Relaxed structures from a DFT study of interstitial H at the perfect basal screw dislocation in AlN (P63mc)

They can include metastable forms and reference structures, such as a clean host or a free molecule. Learned potentials proposed many of the starting structures, and made any amorphous part.

The defect in the dipole's cell (Al288HN288, net moment 1 μB), relaxed in r2SCAN:
577
Lattice="16.2484 -14.9327 1.5532 16.1962 14.9327 -1.5536 0 0 12.4276" pbc="T T T"
N 22.721 7.193 -0.665
Al 10.131 7.765 -0.599
Al 20.928 7.777 -0.48
N 20.935 9.673 -0.458
Al 11.934 10.243 -0.453
N 20.926 4.713 -0.372
Al 11.942 5.285 -0.385
N 11.928 7.18 -0.438
N 17.326 7.184 -0.366
Al 15.532 7.77 -0.36
N 15.534 9.665 -0.363
Al 17.328 10.257 -0.358
N 15.537 4.692 -0.278
Al 17.329 5.288 -0.289
N 17.324 12.153 -0.29
Al 15.531 12.741 -0.267
N 11.926 2.193 -0.16
Al 20.91 2.815 -0.205
N 17.315 2.201 -0.111
Al 15.528 2.794 -0.126
N 15.557 -0.293 0.124
Al 17.342 0.304 0.102
N 20.95 -0.295 0.194
Al 11.958 0.292 0.162
N 3.774 2.203 0.181
N 25.432 2.162 0.245
Al 29.062 2.794 0.167
N 17.351 -2.78 0.293
Al 15.558 -2.191 0.269
Al 22.713 0.341 0.27
N 11.963 -2.794 0.359
Al 20.956 -2.194 0.389
N 10.199 -0.306 0.353
Al 10.176 -2.191 0.504
Al 7.442 2.791 0.517
N 10.164 -5.265 0.622
Al 22.757 -4.674 0.624
N 22.745 -2.775 0.596
N 7.439 4.687 0.581
Al 25.448 5.288 0.597
N 26.384 -5.269 0.929
Al 6.535 -4.671 0.931
N 23.648 4.743 0.941
N 9.214 7.174 0.939
Al 23.641 7.762 0.872
N 6.522 -2.771 0.96
Al 26.398 -2.201 1.042
Al 23.707 2.84 1.031
Al 9.225 5.275 0.953
N 20.023 7.19 1.093
Al 12.837 7.766 1.122
N 12.84 9.658 1.108
Al 20.025 10.256 1.114
N 28.185 -2.798 1.193
Al 4.731 -2.197 1.171
N 26.42 -0.316 1.188
N 9.177 2.19 1.237
N 12.847 4.69 1.196
Al 20.022 5.296 1.185
N 14.631 7.179 1.195
Al 18.227 7.774 1.179
N 18.23 9.669 1.187
Al 14.633 10.251 1.191
Al 6.481 0.326 1.302
N 18.23 4.7 1.273
Al 14.638 5.283 1.26
N 14.632 12.147 1.27
Al 18.226 12.742 1.271
N 4.719 -0.3 1.371
N 31.778 -0.294 1.43
Al 28.178 0.288 1.386
N 14.625 2.198 1.444
N 19.992 2.203 1.386
Al 12.838 2.795 1.38
Al 18.214 2.801 1.419
Al 1.119 0.303 1.457
N 14.653 -12.736 1.663
Al 18.242 -12.133 1.695
N 12.873 -0.299 1.731
N 18.247 -0.293 1.681
Al 14.651 0.298 1.659
Al 20.03 0.311 1.698
N 28.146 2.189 1.706
N 18.257 -10.234 1.838
Al 14.666 -9.649 1.847
N 14.659 -2.785 1.838
Al 18.253 -2.192 1.839
Al 4.682 2.809 1.776
Al 26.366 2.791 1.83
N 12.876 -10.244 1.908
Al 20.048 -9.639 1.927
N 14.659 -7.753 1.913
Al 18.254 -7.16 1.931
N 18.256 -5.266 1.922
Al 14.66 -4.68 1.917
N 20.043 -2.786 1.939
Al 12.867 -2.195 1.885
Al 9.222 0.276 1.899
N 6.436 2.179 1.937
N 20.049 -7.746 2.017
Al 12.864 -7.163 1.984
N 12.867 -5.271 1.999
Al 20.052 -4.681 1.996
N 23.718 -0.3 1.965
N 9.237 -2.776 2.102
N 26.389 4.684 2.103
Al 6.505 5.273 2.123
N 9.245 -7.748 2.166
Al 23.668 -7.168 2.235
N 23.675 -5.265 2.203
Al 9.248 -4.677 2.193
Al 23.671 -2.195 2.162
H 24.688 3.038 2.444
N 7.454 -5.264 2.46
Al 25.469 -4.679 2.467
Al 7.455 -2.187 2.501
Al 22.729 5.272 2.535
N 22.726 7.174 2.456
Al 10.131 7.764 2.508
N 25.459 -2.777 2.556
N 10.156 4.686 2.553
Al 20.933 7.77 2.63
N 20.937 9.669 2.65
N 3.821 -2.78 2.725
N 7.501 -0.292 2.71
Al 25.44 0.216 2.746
N 20.931 4.704 2.739
Al 11.942 5.284 2.722
N 11.928 7.18 2.669
N 17.327 7.183 2.741
Al 15.532 7.77 2.747
N 15.534 9.665 2.744
Al 11.935 10.241 2.654
Al 17.328 10.256 2.749
Al 29.088 -2.198 2.774
N 22.612 2.141 2.8
Al 10.152 2.799 2.779
N 15.538 4.692 2.829
Al 17.329 5.288 2.818
N 17.325 12.152 2.817
Al 15.532 12.741 2.839
N 29.093 -0.301 2.926
N 11.927 2.193 2.947
Al 20.889 2.802 2.908
N 2.025 -0.292 2.984
Al 3.807 0.311 2.973
Al 30.872 0.297 3.001
N 17.314 2.201 2.996
Al 15.527 2.794 2.981
N 17.342 -12.732 3.224
Al 15.554 -12.139 3.235
N 15.556 -0.294 3.231
Al 17.341 0.302 3.209
N 20.928 -0.316 3.302
Al 11.957 0.292 3.268
N 3.774 2.202 3.287
Al 29.055 2.796 3.277
N 15.565 -10.241 3.386
Al 17.356 -9.645 3.399
N 17.35 -2.781 3.4
Al 15.558 -2.191 3.375
Al 22.689 0.311 3.374
N 20.957 -10.226 3.48
Al 11.974 -9.646 3.49
N 17.353 -7.75 3.475
N 11.957 -7.75 3.545
Al 15.559 -7.162 3.468
N 15.56 -5.268 3.471
Al 17.354 -4.677 3.467
N 11.963 -2.795 3.466
Al 20.947 -2.206 3.496
N 10.199 -0.306 3.46
N 25.435 2.104 3.504
Al 20.958 -7.164 3.588
N 20.963 -5.266 3.568
Al 11.961 -4.686 3.56
Al 10.176 -2.192 3.61
Al 7.442 2.791 3.624
Al 10.16 -7.164 3.705
N 10.164 -5.267 3.731
Al 22.756 -4.674 3.733
N 22.743 -2.775 3.706
N 7.439 4.687 3.687
Al 25.447 5.275 3.706
N 22.752 -7.76 3.763
N 26.384 -5.27 4.036
Al 6.535 -4.671 4.037
N 9.214 7.174 4.046
Al 23.642 7.768 3.98
N 6.522 -2.771 4.067
N 23.663 4.671 4.089
Al 9.225 5.274 4.059
Al 26.4 -2.206 4.158
Al 23.604 2.769 4.216
N 20.022 7.187 4.201
Al 12.837 7.766 4.23
N 12.84 9.658 4.215
Al 20.026 10.255 4.22
N 28.186 -2.8 4.3
Al 4.732 -2.197 4.278
N 26.422 -0.319 4.302
N 9.177 2.189 4.344
N 12.847 4.69 4.303
Al 20.022 5.294 4.292
N 14.631 7.179 4.301
Al 18.228 7.773 4.286
N 18.231 9.668 4.294
Al 14.633 10.251 4.298
Al 6.481 0.326 4.409
N 18.23 4.699 4.38
Al 14.638 5.283 4.367
N 14.633 12.147 4.377
Al 18.227 12.741 4.378
N 4.72 -0.3 4.478
N 31.779 -0.294 4.536
Al 28.179 0.29 4.496
N 19.983 2.199 4.504
Al 12.838 2.795 4.487
Al 18.208 2.799 4.53
Al 1.12 0.303 4.563
N 14.625 2.198 4.551
N 14.648 -12.735 4.77
Al 18.242 -12.133 4.801
N 12.872 -0.299 4.838
N 18.242 -0.295 4.79
Al 14.651 0.298 4.766
Al 20.023 0.307 4.805
N 28.152 2.194 4.823
N 18.257 -10.234 4.945
N 14.659 -2.785 4.945
Al 18.25 -2.193 4.947
Al 4.682 2.809 4.883
N 12.875 -10.243 5.017
Al 14.666 -9.649 4.955
Al 20.048 -9.639 5.034
N 14.659 -7.753 5.021
Al 18.253 -7.161 5.038
N 18.255 -5.266 5.03
Al 14.66 -4.68 5.024
Al 12.866 -2.195 4.991
Al 9.222 0.276 5.006
N 6.436 2.179 5.043
Al 26.392 2.817 5.032
N 20.049 -7.745 5.124
Al 12.865 -7.163 5.091
N 12.867 -5.271 5.106
Al 20.051 -4.681 5.105
N 20.041 -2.787 5.051
N 23.719 -0.292 5.071
N 9.238 -2.775 5.209
N 26.381 4.693 5.216
Al 6.505 5.273 5.23
N 9.24 -7.759 5.274
Al 23.668 -7.169 5.342
N 23.675 -5.266 5.311
Al 9.248 -4.675 5.3
Al 23.675 -2.189 5.272
N 7.455 -5.262 5.567
Al 25.469 -4.681 5.575
Al 7.455 -2.186 5.608
N 22.727 7.173 5.559
Al 10.131 7.764 5.615
N 25.458 -2.781 5.665
N 10.156 4.685 5.66
Al 22.727 5.275 5.652
Al 20.932 7.77 5.736
N 3.822 -2.781 5.831
N 7.501 -0.291 5.817
N 20.93 4.705 5.847
Al 11.942 5.284 5.829
N 11.928 7.18 5.776
N 17.327 7.183 5.848
N 20.938 9.668 5.756
Al 11.933 10.244 5.761
Al 29.09 -2.197 5.882
Al 25.443 0.278 5.858
N 22.649 2.176 5.88
Al 10.152 2.799 5.886
N 15.537 4.692 5.936
Al 17.329 5.288 5.925
Al 15.532 7.77 5.854
N 15.534 9.664 5.851
Al 17.328 10.256 5.856
N 17.325 12.152 5.923
Al 15.533 12.74 5.946
N 29.096 -0.301 6.032
Al 20.893 2.806 6.012
N 2.026 -0.293 6.091
Al 3.808 0.312 6.08
Al 30.875 0.296 6.108
N 11.927 2.193 6.054
N 17.312 2.201 6.107
Al 15.526 2.794 6.089
N 17.343 -12.732 6.33
Al 15.555 -12.139 6.34
N 15.555 -0.294 6.339
Al 17.339 0.302 6.317
N 20.938 -0.302 6.408
Al 11.958 0.292 6.375
N 3.775 2.202 6.394
Al 29.07 2.796 6.387
N 15.565 -10.241 6.492
Al 17.356 -9.645 6.506
N 17.349 -2.781 6.509
Al 15.557 -2.191 6.483
Al 22.701 0.319 6.485
N 25.397 2.195 6.537
N 20.957 -10.226 6.587
Al 11.974 -9.643 6.597
N 17.353 -7.75 6.583
Al 15.559 -7.162 6.575
N 15.56 -5.268 6.578
Al 17.354 -4.677 6.575
N 11.962 -2.795 6.573
Al 20.951 -2.199 6.603
N 10.199 -0.305 6.567
N 11.956 -7.749 6.652
Al 20.959 -7.164 6.695
N 20.963 -5.266 6.676
Al 11.96 -4.686 6.666
Al 10.176 -2.191 6.717
Al 7.442 2.791 6.731
Al 10.158 -7.166 6.812
N 10.163 -5.268 6.837
Al 22.757 -4.672 6.84
N 22.744 -2.773 6.813
N 7.439 4.687 6.794
Al 25.445 5.28 6.819
N 22.753 -7.76 6.871
N 26.385 -5.271 7.143
Al 6.535 -4.669 7.144
Al 23.642 7.769 7.087
N 6.522 -2.77 7.173
N 23.663 4.689 7.194
Al 9.225 5.274 7.167
N 9.214 7.174 7.153
Al 26.397 -2.193 7.26
Al 23.664 2.792 7.29
N 20.022 7.189 7.307
Al 12.836 7.767 7.336
N 12.84 9.659 7.321
Al 20.026 10.256 7.327
N 28.184 -2.796 7.406
Al 4.732 -2.197 7.384
N 26.42 -0.306 7.402
N 12.847 4.69 7.41
Al 20.021 5.295 7.4
N 14.631 7.179 7.408
Al 18.227 7.773 7.393
N 18.23 9.669 7.401
Al 14.633 10.251 7.405
Al 6.481 0.327 7.516
N 9.177 2.19 7.451
N 18.23 4.699 7.487
Al 14.638 5.283 7.474
N 14.633 12.146 7.483
Al 18.227 12.741 7.485
N 4.72 -0.299 7.585
N 31.781 -0.294 7.643
Al 28.181 0.291 7.6
N 19.992 2.202 7.606
Al 12.838 2.795 7.594
Al 18.213 2.8 7.635
Al 1.121 0.303 7.67
N 14.624 2.198 7.659
N 14.657 -12.736 7.878
Al 18.243 -12.133 7.907
N 12.872 -0.299 7.945
N 18.246 -0.293 7.896
Al 14.651 0.298 7.874
Al 20.027 0.311 7.913
N 28.153 2.194 7.921
Al 4.682 2.809 7.99
N 12.876 -10.241 8.123
N 18.258 -10.234 8.051
Al 14.668 -9.648 8.062
Al 20.049 -9.638 8.14
N 14.659 -7.752 8.128
Al 18.254 -7.159 8.145
N 18.257 -5.265 8.137
Al 14.659 -4.679 8.131
N 14.659 -2.785 8.053
Al 12.866 -2.195 8.099
Al 18.252 -2.192 8.054
Al 9.222 0.276 8.113
Al 26.38 2.805 8.094
N 20.049 -7.745 8.231
Al 12.864 -7.162 8.198
N 12.866 -5.271 8.213
Al 20.052 -4.678 8.212
N 20.043 -2.782 8.157
N 23.721 -0.29 8.174
N 6.436 2.179 8.15
N 9.238 -2.775 8.315
N 26.382 4.691 8.32
Al 6.505 5.273 8.337
N 9.24 -7.754 8.382
Al 23.669 -7.168 8.449
N 23.676 -5.265 8.417
Al 9.248 -4.675 8.406
Al 23.676 -2.187 8.377
N 7.454 -5.261 8.673
Al 25.47 -4.678 8.68
Al 7.455 -2.185 8.715
N 22.726 7.178 8.664
Al 10.131 7.765 8.722
N 25.459 -2.778 8.768
N 10.156 4.686 8.767
Al 22.726 5.278 8.754
Al 20.932 7.772 8.843
N 3.821 -2.781 8.938
N 7.501 -0.291 8.924
Al 11.942 5.285 8.936
N 11.928 7.18 8.882
N 20.937 9.67 8.863
Al 11.934 10.244 8.867
Al 29.089 -2.197 8.987
Al 25.446 0.279 8.962
N 22.658 2.18 8.965
Al 10.152 2.799 8.993
N 15.537 4.692 9.043
N 20.93 4.709 8.953
Al 17.328 5.288 9.032
N 17.326 7.184 8.954
Al 15.531 7.77 8.961
N 15.534 9.665 8.958
Al 17.327 10.257 8.963
N 17.324 12.153 9.03
N 29.098 -0.301 9.136
Al 20.904 2.81 9.115
Al 15.532 12.741 9.053
N 2.026 -0.293 9.198
Al 3.807 0.312 9.187
Al 30.876 0.297 9.214
N 11.926 2.193 9.161
N 17.316 2.201 9.213
Al 15.528 2.794 9.196
N 17.346 -12.732 9.437
Al 15.56 -12.138 9.448
N 15.557 -0.293 9.445
Al 17.342 0.303 9.424
N 20.942 -0.299 9.514
Al 11.958 0.292 9.483
N 3.775 2.203 9.501
Al 29.07 2.797 9.487
N 15.567 -10.24 9.599
Al 17.357 -9.644 9.613
N 17.351 -2.78 9.615
Al 15.558 -2.191 9.59
Al 22.705 0.326 9.588
N 25.401 2.193 9.616
N 20.957 -10.226 9.693
Al 11.972 -9.644 9.705
N 17.354 -7.749 9.689
Al 15.56 -7.161 9.682
N 15.561 -5.267 9.685
Al 17.355 -4.675 9.682
N 11.963 -2.794 9.68
Al 20.954 -2.196 9.71
N 10.199 -0.305 9.674
N 11.956 -7.749 9.758
Al 20.959 -7.163 9.802
N 20.964 -5.265 9.782
Al 11.961 -4.686 9.773
Al 10.176 -2.19 9.824
Al 7.442 2.791 9.838
Al 10.159 -7.163 9.919
N 10.164 -5.266 9.943
Al 22.758 -4.671 9.946
N 22.745 -2.771 9.919
N 7.439 4.687 9.901
Al 25.448 5.281 9.921
N 22.753 -7.76 9.977
N 26.385 -5.27 10.249
Al 23.643 7.775 10.19
Al 6.535 -4.668 10.251
N 6.522 -2.769 10.28
N 23.663 4.693 10.292
Al 9.225 5.274 10.273
N 9.214 7.174 10.26
Al 26.398 -2.195 10.364
Al 23.672 2.795 10.379
N 20.019 7.191 10.412
Al 12.836 7.767 10.443
N 12.84 9.659 10.428
Al 20.025 10.257 10.434
N 28.185 -2.797 10.513
Al 4.731 -2.196 10.491
N 26.425 -0.31 10.503
N 12.847 4.69 10.517
Al 20.017 5.297 10.505
N 14.631 7.179 10.515
Al 18.225 7.775 10.499
N 18.229 9.67 10.508
Al 14.633 10.252 10.512
Al 6.481 0.327 10.623
N 9.177 2.19 10.558
N 18.228 4.699 10.593
Al 14.638 5.283 10.581
N 14.633 12.147 10.59
Al 18.226 12.742 10.592
N 4.72 -0.299 10.692
Al 28.184 0.29 10.703
N 20 2.205 10.711
Al 12.838 2.795 10.7
Al 18.217 2.8 10.742
N 31.78 -0.294 10.751
Al 1.12 0.303 10.777
N 14.625 2.198 10.765
N 14.659 -12.735 10.982
Al 18.243 -12.133 11.015
N 18.25 -0.292 11.003
Al 14.651 0.298 10.98
Al 20.032 0.314 11.02
N 28.164 2.192 11.02
N 12.873 -0.299 11.052
Al 4.682 2.809 11.097
N 12.877 -10.241 11.229
N 18.258 -10.234 11.158
Al 14.668 -9.648 11.168
Al 20.049 -9.639 11.247
N 14.659 -7.752 11.234
N 18.257 -5.264 11.243
Al 14.66 -4.679 11.238
N 14.659 -2.785 11.159
Al 12.867 -2.195 11.205
Al 18.253 -2.19 11.161
Al 9.222 0.276 11.22
Al 26.392 2.798 11.17
N 20.049 -7.746 11.337
Al 12.865 -7.163 11.305
Al 18.255 -7.159 11.251
N 12.867 -5.271 11.319
Al 20.053 -4.677 11.318
N 20.045 -2.78 11.263
N 23.722 -0.287 11.281
N 6.436 2.179 11.257
N 9.238 -2.773 11.422
N 26.383 4.687 11.422
Al 6.505 5.273 11.444
N 9.241 -7.752 11.487
N 23.676 -5.266 11.523
Al 9.249 -4.673 11.513
Al 23.676 -2.183 11.484
Al 23.669 -7.168 11.556
N 7.455 -5.257 11.778
Al 25.469 -4.678 11.786
Al 7.455 -2.186 11.822
Al 22.716 5.297 11.843
N 25.459 -2.778 11.874
N 10.156 4.686 11.874
N 3.821 -2.78 12.044
N 7.501 -0.291 12.031
Al 29.088 -2.197 12.094
Al 25.455 0.278 12.057
N 22.668 2.193 12.075
Al 10.152 2.799 12.1
N 29.094 -0.301 12.245
N 2.025 -0.292 12.305
Al 3.807 0.312 12.294
Al 30.873 0.297 12.322
N 17.344 -12.732 12.544
Al 15.556 -12.139 12.555
N 15.566 -10.241 12.706
Al 17.356 -9.645 12.719
N 20.957 -10.226 12.801
Al 11.971 -9.645 12.81
N 17.354 -7.75 12.796
Al 15.559 -7.162 12.789
N 15.561 -5.267 12.792
Al 17.355 -4.676 12.788
N 11.957 -7.75 12.865
Al 20.959 -7.164 12.908
N 20.964 -5.267 12.888
Al 11.961 -4.685 12.88
Al 10.16 -7.162 13.024
N 22.753 -7.76 13.084
